Relaxed structures: C2/m Al2O3(100) on F-43m InSb(100)

5 cells of Al2O3(100) on 4 of InSb(100), with [011] along [001]; the film is strained by +4.1% and +0.6% in the plane and −2.6% along its normal. The learned potential PET-MAD placed the film on the substrate, for up to three pairs of terminations. DFT then relaxed up to 6 Å on each side of the interface, with the rest of the substrate held and the rest of the film rigid, and the same atoms of each slab alone.

The strained slab of C2/m Al2O3(100) alone (80 Al and 120 O atoms), relaxed in r2SCAN+rVV10:
200
Lattice="4.6157 4.6157 0 -9.2313 9.2313 0 0 0 33.6" pbc="T T F"
O -1.011 1.676 6.6
O 2.813 3.916 6.581
O 0.044 4.839 6.581
O -2.726 5.763 6.581
O -5.496 6.686 6.581
O 0.836 7.215 6.6
O -1.934 8.138 6.6
O -4.704 9.061 6.6
O -7.473 9.985 6.599
O -3.649 12.224 6.58
Al -0.023 0.023 6.835
Al 1.823 5.562 6.835
Al -0.946 6.485 6.835
Al -3.716 7.408 6.835
Al -6.486 8.331 6.835
Al 2.287 2.339 7.332
Al -0.482 3.262 7.332
Al -3.252 4.185 7.332
Al -1.406 9.723 7.332
Al -4.175 10.647 7.332
O 0.906 2.812 8.332
O -1.863 3.736 8.332
O -4.633 4.659 8.332
O -2.786 10.197 8.332
O -5.556 11.12 8.332
O 4.586 4.619 8.645
O 1.817 5.542 8.645
O -0.953 6.465 8.645
O -3.722 7.389 8.645
O -6.492 8.312 8.645
Al 3.213 5.116 9.605
Al 0.444 6.039 9.605
Al -2.326 6.962 9.605
Al -5.095 7.885 9.605
Al -7.864 8.809 9.605
Al 0.877 2.724 10.197
Al -1.893 3.647 10.197
Al -0.046 9.186 10.197
Al -2.816 10.109 10.197
Al -5.585 11.032 10.197
O -0.888 2.044 10.305
O 0.958 7.583 10.305
O -1.811 8.506 10.305
O -4.581 9.429 10.305
O -7.35 10.352 10.305
O 2.694 3.564 10.38
O -0.075 4.487 10.38
O -2.845 5.411 10.38
O -5.614 6.334 10.38
O -3.768 11.873 10.38
O 0.93 2.878 12.118
O -1.839 3.801 12.118
O -4.609 4.724 12.118
O -2.762 10.263 12.118
O -5.532 11.186 12.118
O 1.745 5.351 12.215
O -1.024 6.274 12.215
O -3.794 7.197 12.215
O -6.563 8.12 12.215
O -4.717 13.659 12.215
Al 2.745 3.735 12.28
Al -0.024 4.658 12.28
Al -2.794 5.581 12.28
Al -5.563 6.504 12.28
Al -3.717 12.043 12.28
Al 0.411 1.351 12.957
Al 2.257 6.889 12.957
Al -0.512 7.813 12.957
Al -3.281 8.736 12.957
Al -6.051 9.659 12.957
O -0.956 1.864 13.928
O 0.891 7.403 13.928
O -1.879 8.326 13.928
O -4.648 9.249 13.928
O -7.417 10.172 13.928
O 2.719 3.633 14.121
O -0.051 4.556 14.121
O -2.82 5.479 14.121
O -5.59 6.402 14.121
O -3.743 11.941 14.121
Al 1.351 4.145 15.093
Al -1.418 5.068 15.093
Al -4.187 5.991 15.093
Al -2.341 11.53 15.093
Al -5.111 12.453 15.093
O 0.016 0.145 15.835
Al -0.985 1.76 15.77
O 1.862 5.684 15.835
O -0.907 6.607 15.835
Al 0.861 7.299 15.77
O -3.677 7.53 15.835
Al -1.909 8.222 15.77
O -6.446 8.454 15.835
Al -4.678 9.145 15.77
Al -7.447 10.069 15.77
O 0.834 2.617 15.931
O -1.936 3.54 15.931
O -0.089 9.079 15.931
O -2.859 10.002 15.931
O -5.628 10.925 15.931
O -0.923 1.933 17.67
O 0.923 7.471 17.67
O -1.847 8.395 17.67
O -4.616 9.318 17.67
O -7.385 10.241 17.67
Al 0.891 2.789 17.831
O 2.661 3.482 17.766
Al -1.878 3.712 17.831
O -0.109 4.405 17.766
O -2.878 5.328 17.766
O -5.647 6.251 17.766
Al -0.032 9.251 17.831
Al -2.801 10.174 17.831
Al -5.57 11.097 17.831
O -3.801 11.79 17.766
Al 3.173 5.021 18.508
Al 0.404 5.944 18.508
Al -2.366 6.867 18.508
Al -5.135 7.79 18.508
Al -7.904 8.713 18.508
O 4.576 4.611 19.48
O 1.806 5.534 19.48
O -0.963 6.457 19.48
O -3.732 7.38 19.48
O -6.502 8.303 19.48
O 0.865 2.687 19.673
O -1.905 3.61 19.673
O -0.058 9.149 19.673
O -2.828 10.072 19.673
O -5.597 10.995 19.673
Al 2.267 2.276 20.645
Al -0.502 3.199 20.645
Al -3.272 4.122 20.645
Al -1.425 9.661 20.645
Al -4.195 10.584 20.645
Al 1.776 5.43 21.321
Al -0.993 6.354 21.321
Al -3.762 7.277 21.321
Al -6.532 8.2 21.321
Al -4.685 13.739 21.321
O 2.778 3.815 21.387
O 0.008 4.739 21.387
O -2.761 5.662 21.387
O -5.53 6.585 21.387
O -3.684 12.124 21.387
O -1.02 1.672 21.483
O 0.826 7.21 21.483
O -1.943 8.133 21.483
O -4.713 9.057 21.483
O -7.482 9.98 21.483
O -0.014 0.057 23.215
O 1.832 5.596 23.215
O -0.937 6.519 23.215
O -3.707 7.442 23.215
O -6.476 8.366 23.215
O 0.799 2.504 23.289
O -1.97 3.428 23.289
O -0.124 8.966 23.289
O -2.893 9.889 23.289
O -5.663 10.813 23.289
Al -0.966 1.825 23.405
Al 0.88 7.363 23.405
Al -1.889 8.287 23.405
Al -4.659 9.21 23.405
Al -7.428 10.133 23.405
Al 1.313 4.047 23.997
Al -1.456 4.97 23.997
Al -4.226 5.893 23.997
Al -2.38 11.432 23.997
Al -5.149 12.355 23.997
O 2.709 3.618 24.954
O -0.061 4.541 24.954
O -2.83 5.464 24.954
O -5.6 6.387 24.954
O -3.753 11.926 24.954
O -0.998 1.735 25.271
O 0.848 7.274 25.271
O -1.921 8.197 25.271
O -4.69 9.12 25.271
O -7.46 10.043 25.271
Al 0.391 1.285 26.271
Al 2.237 6.824 26.271
Al -0.532 7.747 26.271
Al -3.302 8.671 26.271
Al -6.071 9.594 26.271
Al 2.702 3.601 26.766
Al -0.068 4.524 26.766
Al -2.837 5.447 26.766
Al -5.606 6.37 26.766
Al -3.76 11.909 26.766
O 0.92 2.873 27.007
O -1.849 3.796 27.007
O -4.619 4.719 27.007
O 1.71 5.244 27.023
O -1.059 6.167 27.023
O -3.829 7.091 27.023
O -6.598 8.014 27.023
O -2.773 10.258 27.007
O -5.542 11.181 27.007
O -4.752 13.552 27.023

The interface (80 Al, 28 In, 120 O and 28 Sb atoms), relaxed in r2SCAN+rVV10:
256
Lattice="4.6157 4.6157 0 -9.2313 9.2313 0 0 0 60.48" pbc="T T F"
Sb 0.006 2.305 7.376
Sb -4.61 6.92 7.376
In 0.005 0.554 9.484
In 0.006 4.045 9.488
In -4.611 5.17 9.484
In -4.609 8.661 9.488
Sb -2.301 4.619 11.012
Sb 2.311 4.62 11.014
Sb -6.917 9.235 11.012
Sb -2.305 9.236 11.014
In -2.288 6.929 12.673
In 2.287 6.929 12.671
In -6.903 11.545 12.673
In -2.329 11.545 12.671
Sb 0 2.308 14.295
Sb -4.616 6.923 14.295
Sb 0 6.923 14.295
Sb -4.616 11.539 14.295
In 0 0 15.926
In -4.616 4.616 15.926
In 0 4.616 15.926
In -4.616 9.231 15.926
Sb -2.308 4.616 17.558
Sb 2.308 4.616 17.558
Sb -6.923 9.231 17.558
Sb -2.308 9.231 17.558
In -2.308 2.308 19.19
In 2.308 2.308 19.19
In -6.923 6.923 19.19
In -2.308 6.924 19.19
Sb 0 2.308 20.822
Sb -4.616 6.923 20.822
Sb 0 6.923 20.822
Sb -4.616 11.539 20.822
In 0 0 22.454
In -4.616 4.616 22.454
In 0 4.616 22.454
In -4.616 9.231 22.454
Sb -2.308 4.616 24.086
Sb 2.308 4.616 24.086
Sb -6.923 9.231 24.086
Sb -2.308 9.231 24.086
In -2.177 2.28 25.693
In -6.877 6.9 25.718
In -2.28 6.902 25.694
In 2.318 2.377 25.787
Sb 0.107 7.044 27.238
Sb -4.588 6.963 27.296
Sb 0.043 2.279 27.506
Sb -4.561 11.552 27.556
In -0.886 4.779 28.473
In -7.823 9.235 28.696
In -0.533 9.293 28.9
In -3.134 8.177 29.559
Sb -5.324 10.133 29.949
Sb -2.777 5.355 30.385
O -0.998 1.917 33.143
O -4.687 9.298 33.145
O -7.467 10.223 33.133
O 2.557 3.377 33.162
O -0.207 4.297 33.18
O -5.743 6.144 33.171
O 0.843 7.461 33.157
O -1.929 8.384 33.163
O -3.888 11.684 33.16
O -2.998 5.223 33.307
Al 0.776 2.645 33.4
Al -1.99 3.565 33.402
Al -0.149 9.099 33.428
Al -2.907 10.035 33.408
Al -5.683 10.96 33.363
Al 3.09 4.959 33.9
Al 0.322 5.883 33.906
Al -5.218 7.727 33.91
Al -7.986 8.653 33.903
Al -2.447 6.821 33.952
O 4.479 4.507 34.9
O 1.713 5.431 34.903
O -1.045 6.367 34.919
O -3.837 7.304 34.926
O -6.599 8.204 34.903
O 0.775 2.616 35.21
O -1.991 3.529 35.218
O -0.168 9.076 35.236
O -2.917 10.013 35.217
O -5.688 10.929 35.188
Al 2.177 2.193 36.162
Al -0.594 3.114 36.177
Al -3.367 4.041 36.169
Al -1.531 9.584 36.195
Al -4.299 10.507 36.165
Al 1.683 5.341 36.769
Al -1.084 6.264 36.777
Al -3.861 7.191 36.78
Al -6.629 8.116 36.771
Al -4.782 13.651 36.769
O 2.687 3.735 36.871
O -0.081 4.658 36.879
O -2.852 5.586 36.872
O -5.627 6.513 36.886
O -3.78 12.048 36.873
O -1.114 1.563 36.955
O 0.732 7.106 36.958
O -2.047 8.029 36.962
O -4.814 8.96 36.956
O -7.576 9.877 36.951
O 4.505 4.575 38.693
O 1.735 5.498 38.693
O -1.034 6.421 38.693
O -3.804 7.344 38.693
O -6.573 8.267 38.693
O 0.704 2.432 38.79
O -2.066 3.355 38.79
O -0.219 8.893 38.79
O -2.989 9.817 38.79
O -5.758 10.74 38.79
Al -1.065 1.739 38.855
Al 0.781 7.277 38.855
Al -1.989 8.2 38.855
Al -4.758 9.124 38.855
Al -7.527 10.047 38.855
Al 1.216 3.97 39.532
Al -1.553 4.894 39.532
Al -4.323 5.817 39.532
Al -2.476 11.355 39.532
Al -5.246 12.278 39.532
O 2.619 3.561 40.503
O -0.151 4.484 40.503
O -2.92 5.407 40.503
O -5.689 6.33 40.503
O -3.843 11.869 40.503
O -1.092 1.637 40.696
O 0.754 7.176 40.696
O -2.015 8.099 40.696
O -4.785 9.022 40.696
O -7.554 9.945 40.696
Al 0.31 1.225 41.669
Al 2.156 6.764 41.669
Al -0.613 7.687 41.669
Al -3.382 8.611 41.669
Al -6.152 9.534 41.669
Al 2.589 3.457 42.345
Al -0.18 4.38 42.345
Al -2.95 5.303 42.345
Al -5.719 6.226 42.345
Al -3.873 11.765 42.345
O 0.821 2.765 42.411
O -1.949 3.688 42.411
O -0.102 9.227 42.411
O -2.872 10.15 42.411
O -5.641 11.073 42.411
O 1.639 5.237 42.506
O -1.131 6.16 42.506
O -3.9 7.083 42.506
O -6.67 8.006 42.506
O -4.823 13.545 42.506
O 2.651 3.629 44.245
O -0.119 4.552 44.245
O -2.888 5.475 44.245
O -5.657 6.399 44.245
O -3.811 11.937 44.245
O -1.15 1.486 44.342
O 0.696 7.025 44.342
O -2.073 7.948 44.342
O -4.842 8.871 44.342
O -7.612 9.794 44.342
Al 4.466 4.485 44.407
Al 1.696 5.409 44.407
Al -1.073 6.332 44.407
Al -3.842 7.255 44.407
Al -6.612 8.178 44.407
Al -0.638 3.025 45.084
Al -3.407 3.948 45.084
Al -1.561 9.487 45.084
Al -4.33 10.41 45.084
Al -7.099 11.333 45.084
O 0.765 2.615 46.055
O -2.004 3.538 46.055
O -0.158 9.077 46.055
O -2.927 10 46.055
O -5.697 10.923 46.055
O 1.67 5.307 46.248
O -1.1 6.23 46.248
O -3.869 7.153 46.248
O -6.638 8.076 46.248
O -4.792 13.615 46.248
Al 3.072 4.896 47.22
Al 0.303 5.819 47.22
Al -2.467 6.742 47.22
Al -5.236 7.665 47.22
Al -8.005 8.588 47.22
Al 0.735 2.511 47.897
Al -2.034 3.434 47.897
Al -0.188 8.973 47.897
Al -2.957 9.896 47.897
Al -5.727 10.819 47.897
O -1.033 1.819 47.962
O 0.813 7.358 47.962
O -1.956 8.281 47.962
O -4.725 9.204 47.962
O -7.495 10.128 47.962
O 2.554 3.368 48.058
O -0.215 4.291 48.058
O -2.985 5.214 48.058
O -5.754 6.138 48.058
O -3.908 11.676 48.058
O 0.791 2.677 49.791
O -1.979 3.6 49.791
O -0.132 9.139 49.791
O -2.902 10.062 49.791
O -5.671 10.985 49.791
O 1.604 5.124 49.864
O -1.165 6.047 49.864
O -3.935 6.97 49.864
O -6.704 7.894 49.864
O -4.858 13.432 49.864
Al 2.608 3.521 49.98
Al -0.161 4.444 49.98
Al -2.931 5.367 49.98
Al -5.7 6.291 49.98
Al -3.854 11.829 49.98
Al 0.272 1.128 50.572
Al 2.118 6.666 50.572
Al -0.652 7.59 50.572
Al -3.421 8.513 50.572
Al -6.19 9.436 50.572
O -1.102 1.622 51.53
O 0.744 7.161 51.53
O -2.025 8.084 51.53
O -4.795 9.007 51.53
O -7.564 9.93 51.53
O 2.576 3.432 51.846
O -0.193 4.355 51.846
O -2.962 5.278 51.846
O -5.732 6.201 51.846
O -3.885 11.74 51.846
Al 1.196 3.905 52.846
Al -1.574 4.828 52.846
Al -4.343 5.751 52.846
Al -2.497 11.29 52.846
Al -5.266 12.213 52.846
Al -1.109 1.605 53.341
Al 0.737 7.144 53.341
Al -2.032 8.067 53.341
Al -4.801 8.99 53.341
Al -7.571 9.913 53.341
O 0.669 2.325 53.599
O -2.1 3.248 53.599
O 4.494 4.57 53.582
O 1.725 5.493 53.582
O -1.044 6.416 53.582
O -3.814 7.339 53.582
O -6.583 8.262 53.582
O -0.254 8.787 53.599
O -3.023 9.71 53.599
O -5.793 10.633 53.599
